Relaxed structures from a DFT study of 2,2,6,6-tetramethyl-3,5-heptanedione (enol) adsorbed on Mo(110), with half a layer of O in threefold hollows (2×1)

They can include metastable forms and reference structures, such as a clean host or a free molecule. Learned potentials proposed many of the starting structures, and made any amorphous part.

A slab (C11H20Mo104O15), relaxed in rev-vdW-DF2 with the first 52 atoms held:
150
Lattice="13.7223 0 0 -5.4167 13.278 0 0 0 32.0416" pbc="T T F"
Mo 2.167 0.511 5.007
Mo 9.028 0.511 5.007
Mo -0.361 1.532 5.007
Mo 6.5 1.532 5.007
Mo 3.972 2.553 5.007
Mo 10.833 2.553 5.007
Mo 1.445 3.575 5.007
Mo 8.306 3.575 5.007
Mo -1.083 4.596 5.007
Mo 5.778 4.596 5.007
Mo 3.25 5.617 5.007
Mo 10.111 5.617 5.007
Mo 0.722 6.639 5.007
Mo 7.584 6.639 5.007
Mo -1.805 7.66 5.007
Mo 5.056 7.66 5.007
Mo 2.528 8.682 5.007
Mo 9.389 8.682 5.007
Mo 0 9.704 5.007
Mo 6.861 9.704 5.007
Mo -2.528 10.725 5.007
Mo 4.334 10.725 5.007
Mo 1.805 11.746 5.007
Mo 8.666 11.746 5.007
Mo -0.722 12.768 5.007
Mo 6.139 12.768 5.007
Mo 0 0 7.232
Mo 6.861 0 7.232
Mo 4.334 1.021 7.232
Mo 11.195 1.021 7.232
Mo 1.805 2.043 7.232
Mo 8.666 2.043 7.232
Mo -0.722 3.064 7.232
Mo 6.139 3.064 7.232
Mo 3.611 4.085 7.232
Mo 10.473 4.085 7.232
Mo 1.083 5.107 7.232
Mo 7.944 5.107 7.232
Mo -1.445 6.128 7.232
Mo 5.417 6.128 7.232
Mo 2.889 7.149 7.232
Mo 9.75 7.149 7.232
Mo 0.361 8.172 7.232
Mo 7.222 8.172 7.232
Mo -2.167 9.193 7.232
Mo 4.694 9.193 7.232
Mo 2.167 10.214 7.232
Mo 9.028 10.214 7.232
Mo -0.362 11.236 7.232
Mo 6.5 11.236 7.232
Mo -2.889 12.257 7.232
Mo 3.972 12.257 7.232
Mo 2.197 0.514 9.44
Mo -0.328 1.526 9.431
Mo 10.86 2.557 9.437
Mo 8.334 3.583 9.441
Mo 5.803 4.604 9.443
Mo 3.278 5.623 9.437
Mo 9.413 8.685 9.438
Mo 6.886 9.708 9.441
Mo 4.357 10.729 9.442
Mo 1.834 11.751 9.443
Mo -0.693 12.771 9.443
Mo 9.042 0.513 9.494
Mo 6.515 1.537 9.496
Mo 3.988 2.557 9.498
Mo 1.46 3.574 9.488
Mo -1.07 4.594 9.513
Mo 10.144 5.618 9.508
Mo 0.725 6.633 9.464
Mo 7.6 6.642 9.499
Mo -1.777 7.65 9.462
Mo 5.072 7.662 9.494
Mo 2.538 8.681 9.494
Mo 0.013 9.702 9.494
Mo -2.514 10.725 9.492
Mo 8.681 11.743 9.495
Mo 6.152 12.768 9.495
Mo 0.147 0.022 11.642
Mo 11.337 1.036 11.637
Mo 8.817 2.071 11.645
Mo 3.754 4.113 11.65
Mo 1.235 5.13 11.629
Mo 9.893 7.19 11.638
Mo 4.84 9.221 11.647
Mo -0.207 11.274 11.647
Mo -2.745 12.292 11.646
Mo 6.84 0.017 11.708
Mo 4.312 1.033 11.709
Mo 1.789 2.046 11.696
Mo -0.749 3.058 11.681
Mo 6.289 3.095 11.65
Mo 10.46 4.091 11.7
Mo 7.923 5.115 11.706
Mo 5.397 6.139 11.702
Mo 2.868 7.161 11.688
Mo 0.342 8.203 11.69
Mo 7.358 8.203 11.65
Mo -2.184 9.233 11.679
Mo 2.316 10.247 11.65
Mo 8.998 10.227 11.7
Mo 6.475 11.242 11.706
Mo 3.947 12.267 11.708
Mo -1.337 6.23 11.842
O 8.49 0.456 12.84
O 5.964 1.481 12.842
O 3.437 2.504 12.838
O 0.892 3.487 12.812
O 9.563 5.543 12.834
O 7.047 6.589 12.842
O 4.51 7.604 12.838
O 1.98 8.614 12.839
O -0.553 9.656 12.842
O -3.079 10.679 12.835
O 8.124 11.69 12.838
O 5.6 12.706 12.839
O -1.628 4.422 12.869
O -1.236 6.761 14.032
H 10.211 8.303 14.04
H 0.165 5.67 14.252
O 1.096 5.622 14.61
H 3.778 5.823 14.556
H -1.88 10.128 14.94
H 9.972 6.801 14.967
C -1.042 7.463 15.088
C 10.19 7.874 15.059
H 3.419 8.334 15.073
C 1.26 6.643 15.45
C 3.549 5.609 15.61
H 9.36 8.364 15.59
H 3.144 4.59 15.672
C 0.243 7.541 15.691
C -2.22 8.135 15.796
C -1.972 9.652 15.925
C 3.216 8.052 16.115
H 4.495 5.645 16.17
C 2.582 6.65 16.194
H -2.826 10.107 16.448
H 0.394 8.274 16.48
H -1.065 9.874 16.506
H 2.571 8.822 16.564
H 4.168 8.046 16.666
H -2.46 6.416 17.145
C -2.325 7.506 17.206
H 1.812 5.303 17.748
C 2.289 6.291 17.669
H -3.199 7.932 17.722
H -1.434 7.712 17.815
H 1.633 7.034 18.145
H 3.237 6.262 18.227

A slab (C11H20Mo104O15), relaxed in vdW-DF2 with the first 52 atoms held:
150
Lattice="14.0718 0 0 -5.5546 13.6161 0 0 0 32.8576" pbc="T T F"
Mo 2.222 0.524 5.134
Mo 9.258 0.524 5.134
Mo -0.371 1.571 5.134
Mo 6.666 1.571 5.134
Mo 4.073 2.618 5.134
Mo 11.109 2.618 5.134
Mo 1.482 3.666 5.134
Mo 8.517 3.666 5.134
Mo -1.111 4.713 5.134
Mo 5.925 4.713 5.134
Mo 3.333 5.76 5.134
Mo 10.369 5.76 5.134
Mo 0.74 6.808 5.134
Mo 7.777 6.808 5.134
Mo -1.851 7.855 5.134
Mo 5.184 7.855 5.134
Mo 2.593 8.903 5.134
Mo 9.628 8.903 5.134
Mo 0 9.951 5.134
Mo 7.036 9.951 5.134
Mo -2.593 10.998 5.134
Mo 4.444 10.998 5.134
Mo 1.851 12.045 5.134
Mo 8.887 12.045 5.134
Mo -0.74 13.093 5.134
Mo 6.295 13.093 5.134
Mo 0 0 7.417
Mo 7.036 0 7.417
Mo 4.444 1.047 7.417
Mo 11.48 1.047 7.417
Mo 1.851 2.095 7.417
Mo 8.887 2.095 7.417
Mo -0.74 3.142 7.417
Mo 6.295 3.142 7.417
Mo 3.703 4.189 7.417
Mo 10.739 4.189 7.417
Mo 1.111 5.237 7.417
Mo 8.147 5.237 7.417
Mo -1.482 6.284 7.417
Mo 5.555 6.284 7.417
Mo 2.962 7.331 7.417
Mo 9.998 7.331 7.417
Mo 0.371 8.38 7.417
Mo 7.406 8.38 7.417
Mo -2.222 9.427 7.417
Mo 4.814 9.427 7.417
Mo 2.222 10.474 7.417
Mo 9.258 10.474 7.417
Mo -0.371 11.522 7.417
Mo 6.666 11.522 7.417
Mo -2.962 12.569 7.417
Mo 4.073 12.569 7.417
Mo 2.252 0.526 9.682
Mo 9.268 0.524 9.738
Mo -0.337 1.565 9.672
Mo 6.677 1.574 9.739
Mo 4.084 2.619 9.742
Mo 11.135 2.621 9.679
Mo 1.494 3.663 9.731
Mo 8.546 3.674 9.681
Mo 5.949 4.72 9.685
Mo 3.363 5.766 9.675
Mo 10.398 5.758 9.749
Mo 0.741 6.8 9.704
Mo 7.788 6.809 9.742
Mo -1.822 7.845 9.7
Mo 5.198 7.854 9.738
Mo 2.599 8.9 9.736
Mo 9.651 8.906 9.678
Mo 0.01 9.945 9.738
Mo 7.06 9.955 9.681
Mo -2.583 10.994 9.735
Mo 4.468 11.001 9.684
Mo 1.88 12.05 9.684
Mo 8.899 12.04 9.739
Mo -0.712 13.096 9.685
Mo 6.304 13.091 9.738
Mo -1.103 4.708 9.759
Mo 0.155 0.038 11.941
Mo 11.634 1.074 11.934
Mo 9.043 2.141 11.944
Mo 6.458 3.185 11.948
Mo 3.848 4.235 11.949
Mo 1.279 5.273 11.919
Mo 10.155 7.383 11.924
Mo 4.969 9.469 11.946
Mo 2.378 10.524 11.949
Mo -0.207 11.576 11.945
Mo -2.811 12.62 11.947
Mo 6.989 0.011 12.013
Mo 4.394 1.054 12.016
Mo 1.807 2.092 12.004
Mo -0.793 3.132 11.987
Mo 10.699 4.187 12.005
Mo 8.099 5.241 12.011
Mo 5.508 6.289 12.008
Mo 2.917 7.339 11.99
Mo 0.323 8.407 11.993
Mo 7.549 8.426 11.95
Mo -2.265 9.465 11.979
Mo 9.201 10.481 12.006
Mo 6.614 11.522 12.011
Mo 4.021 12.572 12.013
Mo -1.372 6.41 12.141
O 8.698 0.481 13.136
O 6.104 1.528 13.139
O 3.517 2.584 13.136
O 0.905 3.594 13.11
O 9.797 5.699 13.128
O 7.218 6.77 13.14
O 4.614 7.807 13.138
O 2.019 8.845 13.134
O -0.576 9.917 13.139
O -3.165 10.959 13.133
O 8.322 11.998 13.135
O 5.732 13.04 13.136
O -1.676 4.553 13.163
O -1.323 6.931 14.47
H 10.427 8.474 14.531
H 0.161 5.725 14.742
H 3.798 6.095 15.003
O 1.082 5.751 15.091
H -1.945 10.292 15.317
H 10.236 6.977 15.447
C -1.118 7.624 15.527
C 10.437 8.045 15.537
H 3.308 8.603 15.472
C 1.217 6.823 15.903
C 3.578 5.877 16.049
H 3.215 4.851 16.119
C 0.184 7.706 16.125
H 9.621 8.514 16.093
C -2.294 8.326 16.248
C -2.042 9.863 16.314
C 3.151 8.331 16.516
H 4.513 5.954 16.607
C 2.562 6.895 16.631
H -2.891 10.339 16.811
H 0.337 8.459 16.881
H -1.142 10.103 16.883
H 4.113 8.365 17.032
H 2.498 9.078 16.973
H -2.525 6.666 17.679
C -2.381 7.749 17.697
C 2.31 6.547 18.133
H 1.874 5.55 18.234
H -3.236 8.198 18.208
H -1.485 7.968 18.28
H 1.638 7.267 18.603
H 3.26 6.562 18.67

A slab (C11H20Mo104O15), relaxed in rev-vdW-DF2 with the first 52 atoms held:
150
Lattice="13.7223 0 0 -5.4167 13.278 0 0 0 32.0416" pbc="T T F"
Mo 2.167 0.511 5.007
Mo 9.028 0.511 5.007
Mo -0.361 1.532 5.007
Mo 6.5 1.532 5.007
Mo 3.972 2.553 5.007
Mo 10.833 2.553 5.007
Mo 1.445 3.575 5.007
Mo 8.306 3.575 5.007
Mo -1.083 4.596 5.007
Mo 5.778 4.596 5.007
Mo 3.25 5.617 5.007
Mo 10.111 5.617 5.007
Mo 0.722 6.639 5.007
Mo 7.584 6.639 5.007
Mo -1.805 7.66 5.007
Mo 5.056 7.66 5.007
Mo 2.528 8.682 5.007
Mo 9.389 8.682 5.007
Mo 0 9.704 5.007
Mo 6.861 9.704 5.007
Mo -2.528 10.725 5.007
Mo 4.334 10.725 5.007
Mo 1.805 11.746 5.007
Mo 8.666 11.746 5.007
Mo -0.722 12.768 5.007
Mo 6.139 12.768 5.007
Mo 0 0 7.232
Mo 6.861 0 7.232
Mo 4.334 1.021 7.232
Mo 11.195 1.021 7.232
Mo 1.805 2.043 7.232
Mo 8.666 2.043 7.232
Mo -0.722 3.064 7.232
Mo 6.139 3.064 7.232
Mo 3.611 4.085 7.232
Mo 10.473 4.085 7.232
Mo 1.083 5.107 7.232
Mo 7.944 5.107 7.232
Mo -1.445 6.128 7.232
Mo 5.417 6.128 7.232
Mo 2.889 7.149 7.232
Mo 9.75 7.149 7.232
Mo 0.361 8.172 7.232
Mo 7.222 8.172 7.232
Mo -2.167 9.193 7.232
Mo 4.694 9.193 7.232
Mo 2.167 10.214 7.232
Mo 9.028 10.214 7.232
Mo -0.362 11.236 7.232
Mo 6.5 11.236 7.232
Mo -2.889 12.257 7.232
Mo 3.972 12.257 7.232
Mo 2.189 0.513 9.439
Mo -0.336 1.535 9.439
Mo 10.863 2.558 9.44
Mo 8.338 3.575 9.433
Mo 5.811 4.593 9.436
Mo 3.28 5.609 9.433
Mo 0.75 6.65 9.429
Mo -1.771 7.679 9.444
Mo 9.412 8.685 9.44
Mo 1.818 11.755 9.434
Mo -0.701 12.777 9.437
Mo 9.041 0.511 9.487
Mo 6.512 1.532 9.495
Mo 3.987 2.554 9.494
Mo 1.457 3.573 9.493
Mo -1.073 4.602 9.484
Mo 10.123 5.622 9.493
Mo 7.594 6.634 9.491
Mo 5.076 7.657 9.533
Mo 2.552 8.677 9.524
Mo 0.02 9.709 9.498
Mo 6.856 9.689 9.473
Mo -2.511 10.726 9.491
Mo 4.358 10.702 9.45
Mo 8.675 11.741 9.485
Mo 6.147 12.766 9.492
Mo 0.149 0.03 11.642
Mo 11.345 1.058 11.645
Mo 8.813 2.091 11.638
Mo 6.283 3.095 11.644
Mo 3.769 4.069 11.639
Mo 1.22 5.083 11.618
Mo -1.263 6.163 11.63
Mo 9.871 7.203 11.631
Mo 2.297 10.317 11.584
Mo -2.732 12.287 11.642
Mo 6.82 0.045 11.694
Mo 4.306 1.026 11.708
Mo 1.776 2.039 11.705
Mo -0.758 3.075 11.702
Mo 10.442 4.115 11.703
Mo 7.92 5.128 11.688
Mo 5.39 6.129 11.697
Mo 2.868 7.101 11.668
Mo 7.359 8.26 11.705
Mo -2.16 9.196 11.702
Mo 9.03 10.244 11.67
Mo -0.231 11.267 11.655
Mo 6.481 11.276 11.68
Mo 3.953 12.318 11.66
Mo 0.353 8.102 11.763
Mo 4.722 9.265 11.871
O 8.463 0.477 12.83
O 5.95 1.491 12.848
O 3.423 2.483 12.845
O 0.894 3.493 12.84
O -1.628 4.557 12.826
O 9.577 5.598 12.824
O 7.03 6.527 12.839
O -3.048 10.656 12.829
O 8.123 11.69 12.827
O 5.554 12.722 12.843
O 4.429 7.434 12.895
O -0.486 9.639 12.851
O 1.653 7.658 13.339
O 6.257 9.261 13.424
O 3.411 9.962 13.525
H 2.076 8.342 13.895
H 8.664 8.325 14.048
H 1.385 11.627 14.083
H 8.915 9.994 14.649
C 6.135 9.399 14.724
H 0.88 10.078 14.803
C 3.737 10.241 14.764
C 8.636 8.971 14.941
C 1.339 11.052 15.024
H 6.886 6.824 15.141
H 3.371 12.943 15.09
C 4.985 9.93 15.307
H 9.408 8.587 15.625
C 7.274 8.929 15.634
C 2.714 10.929 15.677
H 0.661 11.594 15.699
C 6.933 7.47 16.028
C 3.252 12.342 16.003
H 5.066 10.128 16.37
H 4.222 12.298 16.518
H 5.968 7.42 16.555
H 7.718 7.09 16.7
H 7.474 10.86 16.665
H 2.533 12.855 16.661
H 2.243 9.079 16.768
C 7.379 9.791 16.909
C 2.545 10.116 16.98
H 8.279 9.487 17.462
H 6.526 9.653 17.587
H 3.458 10.093 17.589
H 1.755 10.583 17.586

A slab (C11H20Mo104O15), relaxed in vdW-DF2 with the first 52 atoms held:
150
Lattice="14.0718 0 0 -5.5546 13.6161 0 0 0 32.8576" pbc="T T F"
Mo 2.222 0.524 5.134
Mo 9.258 0.524 5.134
Mo -0.371 1.571 5.134
Mo 6.666 1.571 5.134
Mo 4.073 2.618 5.134
Mo 11.109 2.618 5.134
Mo 1.482 3.666 5.134
Mo 8.517 3.666 5.134
Mo -1.111 4.713 5.134
Mo 5.925 4.713 5.134
Mo 3.333 5.76 5.134
Mo 10.369 5.76 5.134
Mo 0.74 6.808 5.134
Mo 7.777 6.808 5.134
Mo -1.851 7.855 5.134
Mo 5.184 7.855 5.134
Mo 2.593 8.903 5.134
Mo 9.628 8.903 5.134
Mo 0 9.951 5.134
Mo 7.036 9.951 5.134
Mo -2.593 10.998 5.134
Mo 4.444 10.998 5.134
Mo 1.851 12.045 5.134
Mo 8.887 12.045 5.134
Mo -0.74 13.093 5.134
Mo 6.295 13.093 5.134
Mo 0 0 7.417
Mo 7.036 0 7.417
Mo 4.444 1.047 7.417
Mo 11.48 1.047 7.417
Mo 1.851 2.095 7.417
Mo 8.887 2.095 7.417
Mo -0.74 3.142 7.417
Mo 6.295 3.142 7.417
Mo 3.703 4.189 7.417
Mo 10.739 4.189 7.417
Mo 1.111 5.237 7.417
Mo 8.147 5.237 7.417
Mo -1.482 6.284 7.417
Mo 5.555 6.284 7.417
Mo 2.962 7.331 7.417
Mo 9.998 7.331 7.417
Mo 0.371 8.38 7.417
Mo 7.406 8.38 7.417
Mo -2.222 9.427 7.417
Mo 4.814 9.427 7.417
Mo 2.222 10.474 7.417
Mo 9.258 10.474 7.417
Mo -0.371 11.522 7.417
Mo 6.666 11.522 7.417
Mo -2.962 12.569 7.417
Mo 4.073 12.569 7.417
Mo 2.244 0.526 9.681
Mo 9.268 0.521 9.728
Mo -0.345 1.573 9.681
Mo 6.675 1.567 9.739
Mo 4.085 2.616 9.736
Mo 11.14 2.622 9.681
Mo 1.491 3.663 9.736
Mo 8.551 3.665 9.674
Mo -1.105 4.718 9.725
Mo 5.96 4.707 9.674
Mo 3.363 5.749 9.671
Mo 10.375 5.762 9.736
Mo 0.768 6.819 9.669
Mo 7.785 6.801 9.736
Mo -1.819 7.875 9.687
Mo 9.651 8.907 9.68
Mo 7.027 9.93 9.719
Mo 0.018 9.955 9.743
Mo -2.576 10.997 9.733
Mo 4.47 10.97 9.687
Mo 8.895 12.038 9.726
Mo 1.863 12.053 9.675
Mo -0.719 13.102 9.677
Mo 6.301 13.084 9.736
Mo 5.199 7.846 9.781
Mo 2.617 8.893 9.78
Mo 0.157 0.048 11.941
Mo 11.637 1.107 11.942
Mo 9.044 2.16 11.937
Mo 6.448 3.186 11.94
Mo 3.872 4.181 11.933
Mo 1.256 5.218 11.912
Mo -1.288 6.334 11.926
Mo 10.118 7.404 11.934
Mo 2.381 10.606 11.873
Mo -2.795 12.611 11.939
Mo 6.966 0.04 11.999
Mo 4.391 1.044 12.012
Mo 1.795 2.081 12.012
Mo -0.802 3.147 12.007
Mo 10.684 4.215 12.008
Mo 8.099 5.244 11.992
Mo 5.504 6.274 11.998
Mo 2.919 7.266 11.972
Mo 7.556 8.484 12.001
Mo -2.242 9.42 12.009
Mo 9.233 10.499 11.97
Mo -0.235 11.564 11.955
Mo 6.62 11.569 11.967
Mo 4.033 12.636 11.956
Mo 0.339 8.298 12.073
Mo 4.841 9.528 12.197
O 8.67 0.504 13.125
O 6.093 1.538 13.146
O 3.502 2.556 13.142
O 0.908 3.591 13.14
O -1.679 4.685 13.122
O 9.816 5.757 13.121
O 7.202 6.693 13.128
O -0.496 9.899 13.149
O -3.142 10.933 13.127
O 8.314 11.998 13.118
O 5.686 13.066 13.137
O 4.527 7.61 13.195
O 1.68 7.858 13.677
O 6.384 9.47 13.842
O 3.501 10.202 13.926
H 2.086 8.53 14.253
H 8.864 8.646 14.512
H 1.414 11.84 14.539
C 6.244 9.613 15.14
H 9 10.304 15.131
H 0.967 10.277 15.234
C 3.832 10.464 15.172
C 8.779 9.27 15.403
H 7.095 7.034 15.473
C 1.397 11.255 15.46
H 3.424 13.18 15.471
C 5.082 10.146 15.72
H 9.549 8.929 16.1
C 7.391 9.136 16.068
C 2.798 11.159 16.099
H 0.72 11.761 16.152
C 7.103 7.631 16.384
C 3.319 12.603 16.392
H 5.156 10.338 16.774
H 6.141 7.516 16.889
H 4.286 12.583 16.898
H 7.887 7.252 17.045
H 2.602 13.116 17.038
H 2.37 9.327 17.247
H 7.516 11.01 17.223
C 7.44 9.935 17.403
C 2.651 10.367 17.435
H 8.324 9.623 17.962
H 6.575 9.744 18.04
H 3.564 10.373 18.031
H 1.864 10.828 18.034
